Relaxed structures from a DFT study of BCl3 adsorbed on fluorinated monoclinic HfO2(-111), with 18.3 F per nm²

They can include metastable forms and reference structures, such as a clean host or a free molecule. Learned potentials proposed many of the starting structures, and made any amorphous part.

A slab (BCl3F48Hf36O48), relaxed in r2SCAN+rVV10 with the first 48 atoms held:
136
Lattice="11.8704 0 0 -4.9449 11.0328 0 0 0 32" pbc="T T F"
F 9.338 1.95 5.002
F 3.736 5.632 5
F -1.868 9.308 5
F 0.893 5.012 5.549
F 6.496 1.331 5.55
F 7.156 8.689 5.55
F 2.478 2.905 5.79
F 8.741 6.584 5.793
F 3.136 10.257 5.793
F -0.059 2.375 5.91
F 6.208 6.051 5.912
F 0.603 9.726 5.913
F 7.902 3.656 6.112
F 2.297 7.333 6.113
F -3.308 11.009 6.113
F 10.588 0.273 6.436
F 4.982 3.952 6.436
F -0.624 7.63 6.437
O 4.238 0.622 6.831
Hf 9.644 2.478 6.787
O -1.368 4.301 6.831
Hf 4.039 6.155 6.787
O 4.898 7.978 6.832
Hf -1.566 9.832 6.787
Hf 6.326 0.195 7.047
Hf 0.721 3.875 7.045
Hf 6.986 7.552 7.046
Hf 3.796 2.488 7.232
Hf -1.809 6.166 7.234
Hf 4.457 9.844 7.234
F 8.348 0.873 7.5
F 2.743 4.551 7.499
F -2.862 8.229 7.502
Hf 0.484 0.349 7.714
Hf 6.749 4.027 7.713
Hf 1.143 7.705 7.713
F 1.806 2.053 7.871
O 5.873 2.157 7.941
F 8.072 5.729 7.873
O 0.267 5.835 7.941
F 2.467 9.407 7.875
O 6.533 9.512 7.942
O -0.677 2.062 8.205
O 5.588 5.74 8.205
O -0.017 9.419 8.206
O 8.494 3.226 8.455
O 2.889 6.904 8.455
O -2.716 10.583 8.455
O 3.811 2.913 9.17
O -1.794 6.592 9.171
O 4.473 10.267 9.174
O 6.604 0.205 9.484
O 0.994 3.879 9.477
O 7.261 7.558 9.479
O 0.211 0.251 9.817
O 6.477 3.926 9.816
O 0.87 7.606 9.815
Hf 5.5 1.973 10.09
Hf -0.101 5.65 10.088
Hf 6.165 9.326 10.092
O 4.21 0.42 10.267
Hf -0.293 2.311 10.298
O -1.397 4.097 10.266
Hf 5.972 5.989 10.296
O 4.871 7.774 10.271
Hf 0.369 9.667 10.299
O 9.63 1.684 10.537
Hf 8.531 3.472 10.51
O 4.025 5.362 10.531
Hf 2.924 7.147 10.513
O -1.577 9.04 10.537
Hf -2.68 10.826 10.515
Hf 8.346 0.125 10.719
Hf 2.737 3.81 10.715
Hf -2.865 7.487 10.715
O 1.76 1.853 10.986
O 8.025 5.529 10.984
O 2.422 9.202 10.987
O 7.245 1.902 11.344
O 1.637 5.581 11.331
O -3.963 9.258 11.332
O 4.429 2.869 11.636
O -1.174 6.537 11.638
O 5.093 10.214 11.649
O -0.26 2.567 12.351
O 5.997 6.222 12.35
O 0.404 9.915 12.351
O 2.651 0.054 12.607
O 8.905 3.723 12.607
O 3.307 7.398 12.608
F 0.171 0.062 12.92
O 2.365 3.625 12.856
F 6.433 3.729 12.937
O -3.239 7.295 12.852
F 0.827 7.404 12.938
O 3.029 10.967 12.852
Hf 1.489 1.762 13.084
Hf 7.752 5.439 13.082
Hf 2.151 9.11 13.088
F 5.483 1.228 13.304
F -0.113 4.895 13.321
F 6.161 8.556 13.305
Hf 4.44 3.285 13.578
Hf -1.164 6.958 13.575
Hf 5.117 10.634 13.586
Hf 7.527 1.907 13.71
Hf 1.913 5.58 13.763
Hf -3.683 9.253 13.763
O 9.608 1.473 13.923
O -1.591 8.83 13.949
Hf -1.414 3.3 14.04
O 4 5.155 13.974
Hf 4.854 6.978 14.038
Hf -0.746 10.659 14.037
F 3.241 1.833 14.383
F -2.359 5.496 14.376
F 3.92 9.175 14.374
F 0.325 2.104 14.691
F 6.603 5.801 14.69
F 0.987 9.463 14.687
F 8.324 3.354 14.91
F 2.706 7.069 14.911
F -2.862 10.728 14.915
F 5.761 2.881 15.014
F 0.166 6.545 15.016
F 6.514 10.184 14.976
F 7.3 0.75 15.199
F 8.053 8.085 15.245
F 1.745 4.43 15.252
F 4.533 0.162 15.816
F -1.089 3.825 15.821
F 5.175 7.507 15.819
Cl 9.707 0.394 17.108
Cl 2.495 9.494 17.549
B 8.067 0.076 17.663
Cl 7.146 1.353 18.382

A slab (BCl3F48Hf36O48), relaxed in r2SCAN+rVV10 with the first 48 atoms held:
136
Lattice="11.8704 0 0 -4.9449 11.0328 0 0 0 32" pbc="T T F"
F 9.338 1.95 5.002
F 3.736 5.632 5
F -1.868 9.308 5
F 0.893 5.012 5.549
F 6.496 1.331 5.55
F 7.156 8.689 5.55
F 2.478 2.905 5.79
F 8.741 6.584 5.793
F 3.136 10.257 5.793
F -0.059 2.375 5.91
F 6.208 6.051 5.912
F 0.603 9.726 5.913
F 7.902 3.656 6.112
F 2.297 7.333 6.113
F -3.308 11.009 6.113
F 10.588 0.273 6.436
F 4.982 3.952 6.436
F -0.624 7.63 6.437
O 4.238 0.622 6.831
Hf 9.644 2.478 6.787
O -1.368 4.301 6.831
Hf 4.039 6.155 6.787
O 4.898 7.978 6.832
Hf -1.566 9.832 6.787
Hf 6.326 0.195 7.047
Hf 0.721 3.875 7.045
Hf 6.986 7.552 7.046
Hf 3.796 2.488 7.232
Hf -1.809 6.166 7.234
Hf 4.457 9.844 7.234
F 8.348 0.873 7.5
F 2.743 4.551 7.499
F -2.862 8.229 7.502
Hf 0.484 0.349 7.714
Hf 6.749 4.027 7.713
Hf 1.143 7.705 7.713
F 1.806 2.053 7.871
O 5.873 2.157 7.941
F 8.072 5.729 7.873
O 0.267 5.835 7.941
F 2.467 9.407 7.875
O 6.533 9.512 7.942
O -0.677 2.062 8.205
O 5.588 5.74 8.205
O -0.017 9.419 8.206
O 8.494 3.226 8.455
O 2.889 6.904 8.455
O -2.716 10.583 8.455
O 3.811 2.914 9.17
O -1.793 6.589 9.174
O 4.472 10.268 9.172
O 6.6 0.202 9.478
O 0.996 3.88 9.478
O 7.264 7.559 9.484
O 0.212 0.249 9.816
O 6.476 3.928 9.815
O 0.87 7.606 9.816
Hf 5.504 1.972 10.088
Hf -0.1 5.649 10.091
Hf 6.161 9.328 10.091
O 4.209 0.42 10.268
Hf -0.294 2.311 10.296
O -1.394 4.097 10.271
Hf 5.974 5.989 10.298
O 4.871 7.775 10.267
Hf 0.368 9.666 10.299
O 9.63 1.684 10.532
Hf 8.529 3.469 10.513
O 4.028 5.362 10.537
Hf 2.925 7.148 10.514
O -1.581 9.039 10.536
Hf -2.679 10.827 10.511
Hf 8.342 0.132 10.716
Hf 2.74 3.809 10.714
Hf -2.864 7.481 10.719
O 1.76 1.852 10.984
O 8.027 5.525 10.987
O 2.42 9.207 10.987
O 7.242 1.903 11.331
O 1.642 5.58 11.331
O -3.965 9.257 11.344
O 4.431 2.86 11.637
O -1.171 6.537 11.647
O 5.09 10.223 11.637
O -0.268 2.545 12.35
O 6.008 6.236 12.351
O 0.4 9.92 12.352
O 2.641 0.046 12.607
O 8.912 3.72 12.608
O 3.312 7.409 12.607
F 0.168 0.052 12.938
O 2.367 3.618 12.852
F 6.432 3.727 12.938
O -3.236 7.289 12.852
F 0.832 7.415 12.923
O 3.025 10.979 12.857
Hf 1.487 1.762 13.081
Hf 7.757 5.432 13.088
Hf 2.15 9.117 13.085
F 5.492 1.217 13.319
F -0.104 4.878 13.305
F 6.145 8.582 13.305
Hf 4.442 3.28 13.575
Hf -1.149 6.957 13.583
Hf 5.1 10.64 13.578
Hf -3.684 9.262 13.713
Hf 7.519 1.902 13.763
Hf 1.92 5.575 13.765
O -1.602 8.829 13.923
O 9.605 1.477 13.973
Hf -1.411 3.3 14.037
O 4.012 5.152 13.952
Hf 4.859 6.98 14.037
Hf -0.754 10.655 14.04
F 3.246 1.819 14.376
F -2.344 5.497 14.372
F 3.903 9.188 14.383
F 0.338 2.123 14.69
F 6.593 5.786 14.688
F 0.985 9.46 14.692
F 8.311 3.391 14.911
F 2.738 7.053 14.915
F -2.886 10.71 14.91
F 5.772 2.867 15.016
F 0.237 6.508 14.98
F 6.424 10.233 15.014
F 1.784 4.409 15.248
F 7.966 8.104 15.202
F 7.351 0.752 15.253
F 4.518 0.148 15.821
F -1.089 3.826 15.819
F 5.191 7.515 15.817
Cl -1.494 7.892 17.147
Cl 8.267 5.773 17.507
B -3.107 7.428 17.674
Cl 7.732 8.605 18.412

A slab (BCl3F48Hf36O48), relaxed in r2SCAN+rVV10 with the first 48 atoms held:
136
Lattice="11.8704 0 0 -4.9449 11.0328 0 0 0 32" pbc="T T F"
F 9.338 1.95 5.002
F 3.736 5.632 5
F -1.868 9.308 5
F 0.893 5.012 5.549
F 6.496 1.331 5.55
F 7.156 8.689 5.55
F 2.478 2.905 5.79
F 8.741 6.584 5.793
F 3.136 10.257 5.793
F -0.059 2.375 5.91
F 6.208 6.051 5.912
F 0.603 9.726 5.913
F 7.902 3.656 6.112
F 2.297 7.333 6.113
F -3.308 11.009 6.113
F 10.588 0.273 6.436
F 4.982 3.952 6.436
F -0.624 7.63 6.437
O 4.238 0.622 6.831
Hf 9.644 2.478 6.787
O -1.368 4.301 6.831
Hf 4.039 6.155 6.787
O 4.898 7.978 6.832
Hf -1.566 9.832 6.787
Hf 6.326 0.195 7.047
Hf 0.721 3.875 7.045
Hf 6.986 7.552 7.046
Hf 3.796 2.488 7.232
Hf -1.809 6.166 7.234
Hf 4.457 9.844 7.234
F 8.348 0.873 7.5
F 2.743 4.551 7.499
F -2.862 8.229 7.502
Hf 0.484 0.349 7.714
Hf 6.749 4.027 7.713
Hf 1.143 7.705 7.713
F 1.806 2.053 7.871
O 5.873 2.157 7.941
F 8.072 5.729 7.873
O 0.267 5.835 7.941
F 2.467 9.407 7.875
O 6.533 9.512 7.942
O -0.677 2.062 8.205
O 5.588 5.74 8.205
O -0.017 9.419 8.206
O 8.494 3.226 8.455
O 2.889 6.904 8.455
O -2.716 10.583 8.455
O 3.812 2.911 9.173
O -1.794 6.59 9.172
O 4.472 10.27 9.171
O 6.601 0.203 9.479
O 0.999 3.882 9.483
O 7.26 7.556 9.479
O 0.211 0.251 9.816
O 6.476 3.929 9.816
O 0.872 7.604 9.816
Hf 5.505 1.971 10.09
Hf -0.105 5.651 10.091
Hf 6.164 9.327 10.089
O 4.211 0.419 10.272
Hf -0.291 2.312 10.298
O -1.395 4.098 10.267
Hf 5.973 5.989 10.298
O 4.869 7.775 10.267
Hf 0.367 9.666 10.296
O 9.633 1.685 10.538
Hf 8.53 3.471 10.515
O 4.025 5.361 10.536
Hf 2.926 7.149 10.51
O -1.58 9.039 10.531
Hf -2.681 10.825 10.513
Hf 8.345 0.131 10.715
Hf 2.741 3.803 10.718
Hf -2.868 7.487 10.716
O 1.762 1.847 10.987
O 8.025 5.53 10.987
O 2.42 9.206 10.985
O 7.247 1.902 11.332
O 1.64 5.579 11.344
O -3.968 9.258 11.332
O 4.433 2.859 11.646
O -1.175 6.545 11.637
O 5.091 10.215 11.638
O -0.256 2.562 12.35
O 6.005 6.245 12.351
O 0.392 9.9 12.351
O 2.644 0.041 12.609
O 8.915 3.73 12.608
O 3.3 7.4 12.608
F 0.167 0.051 12.938
O 2.37 3.612 12.852
F 6.436 3.739 12.92
O -3.24 7.302 12.857
F 0.828 7.405 12.94
O 3.027 10.973 12.852
Hf 1.49 1.756 13.087
Hf 7.754 5.44 13.084
Hf 2.147 9.117 13.082
F 5.502 1.201 13.305
F -0.121 4.906 13.308
F 6.153 8.573 13.322
Hf 4.458 3.278 13.583
Hf -1.165 6.962 13.58
Hf 5.102 10.635 13.576
Hf 1.924 5.584 13.711
Hf 7.528 1.898 13.761
Hf -3.69 9.259 13.762
O 9.62 1.475 13.948
O 4.005 5.15 13.923
Hf -1.407 3.304 14.04
Hf 4.851 6.977 14.041
O -1.604 8.832 13.971
Hf -0.75 10.655 14.038
F 3.261 1.819 14.37
F -2.364 5.508 14.383
F 3.905 9.174 14.377
F 0.328 2.11 14.688
F 6.59 5.782 14.692
F 0.998 9.477 14.69
F 8.348 3.371 14.918
F 2.721 7.03 14.912
F -2.894 10.743 14.914
F 5.847 2.832 14.979
F 0.152 6.561 15.02
F 6.433 10.225 15.017
F 7.393 0.731 15.245
F 1.698 4.429 15.202
F 8.013 8.108 15.252
F 4.521 0.153 15.818
F -1.073 3.836 15.82
F 5.179 7.504 15.821
Cl 4.097 4.214 17.15
Cl 2.036 2.042 17.482
B 2.498 3.705 17.678
Cl 1.445 4.845 18.444

A slab (BCl3F48Hf36O48), relaxed in r2SCAN+rVV10 with the first 48 atoms held:
136
Lattice="11.8704 0 0 -4.9449 11.0328 0 0 0 32" pbc="T T F"
F 9.338 1.95 5.002
F 3.736 5.632 5
F -1.868 9.308 5
F 0.893 5.012 5.549
F 6.496 1.331 5.55
F 7.156 8.689 5.55
F 2.478 2.905 5.79
F 8.741 6.584 5.793
F 3.136 10.257 5.793
F -0.059 2.375 5.91
F 6.208 6.051 5.912
F 0.603 9.726 5.913
F 7.902 3.656 6.112
F 2.297 7.333 6.113
F -3.308 11.009 6.113
F 10.588 0.273 6.436
F 4.982 3.952 6.436
F -0.624 7.63 6.437
O 4.238 0.622 6.831
Hf 9.644 2.478 6.787
O -1.368 4.301 6.831
Hf 4.039 6.155 6.787
O 4.898 7.978 6.832
Hf -1.566 9.832 6.787
Hf 6.326 0.195 7.047
Hf 0.721 3.875 7.045
Hf 6.986 7.552 7.046
Hf 3.796 2.488 7.232
Hf -1.809 6.166 7.234
Hf 4.457 9.844 7.234
F 8.348 0.873 7.5
F 2.743 4.551 7.499
F -2.862 8.229 7.502
Hf 0.484 0.349 7.714
Hf 6.749 4.027 7.713
Hf 1.143 7.705 7.713
F 1.806 2.053 7.871
O 5.873 2.157 7.941
F 8.072 5.729 7.873
O 0.267 5.835 7.941
F 2.467 9.407 7.875
O 6.533 9.512 7.942
O -0.677 2.062 8.205
O 5.588 5.74 8.205
O -0.017 9.419 8.206
O 8.494 3.226 8.455
O 2.889 6.904 8.455
O -2.716 10.583 8.455
O 3.81 2.915 9.17
O -1.794 6.59 9.174
O 4.472 10.268 9.172
O 6.6 0.2 9.477
O 0.995 3.88 9.478
O 7.264 7.558 9.483
O 0.212 0.249 9.816
O 6.476 3.929 9.815
O 0.871 7.607 9.815
Hf 5.503 1.972 10.087
Hf -0.101 5.65 10.09
Hf 6.163 9.328 10.091
O 4.21 0.419 10.268
Hf -0.293 2.311 10.296
O -1.394 4.097 10.272
Hf 5.974 5.989 10.298
O 4.872 7.775 10.268
Hf 0.368 9.666 10.298
O 9.631 1.683 10.533
Hf 8.528 3.468 10.512
O 4.028 5.363 10.537
Hf 2.924 7.149 10.514
O -1.58 9.039 10.536
Hf -2.679 10.826 10.512
Hf 8.342 0.13 10.717
Hf 2.738 3.811 10.715
Hf -2.865 7.483 10.721
O 1.761 1.852 10.986
O 8.028 5.527 10.99
O 2.419 9.207 10.99
O 7.241 1.901 11.328
O 1.64 5.583 11.328
O -3.965 9.257 11.342
O 4.429 2.864 11.636
O -1.17 6.542 11.645
O 5.091 10.221 11.639
O -0.264 2.55 12.351
O 6.006 6.232 12.353
O 0.398 9.91 12.355
O 2.651 0.047 12.603
O 8.908 3.71 12.603
O 3.316 7.409 12.606
F 0.17 0.054 12.935
O 2.366 3.623 12.856
F 6.431 3.73 12.934
O -3.237 7.293 12.862
F 0.833 7.407 12.94
O 3.026 10.977 12.857
Hf 1.492 1.759 13.084
Hf 7.756 5.429 13.087
Hf 2.152 9.113 13.09
F 5.495 1.219 13.31
F -0.097 4.887 13.313
F 6.154 8.577 13.312
Hf 4.444 3.285 13.572
Hf -1.155 6.963 13.582
Hf 5.103 10.641 13.576
Hf -3.687 9.264 13.739
Hf 7.519 1.903 13.763
Hf 1.917 5.575 13.772
O 9.608 1.477 13.97
Hf -1.41 3.3 14.03
O 4.007 5.154 13.967
Hf 4.859 6.98 14.035
O -1.604 8.831 13.958
Hf -0.748 10.656 14.036
F -2.336 5.478 14.346
F 3.247 1.832 14.374
F 3.909 9.188 14.382
F 0.342 2.127 14.688
F 6.608 5.802 14.693
F 0.991 9.474 14.695
F 8.308 3.394 14.905
F 2.716 7.068 14.909
F -2.891 10.744 14.9
F 5.776 2.866 15.009
F 0.185 6.53 15.011
F 6.435 10.229 15.011
F 7.994 8.117 15.237
F 7.361 0.754 15.254
F 1.763 4.425 15.261
F 4.542 0.198 15.8
F -1.101 3.805 15.822
F 5.176 7.511 15.817
Cl -2.459 6.141 17.401
Cl -1.746 9.059 17.552
B -2.902 7.777 17.818
Cl 7.424 8.12 18.522
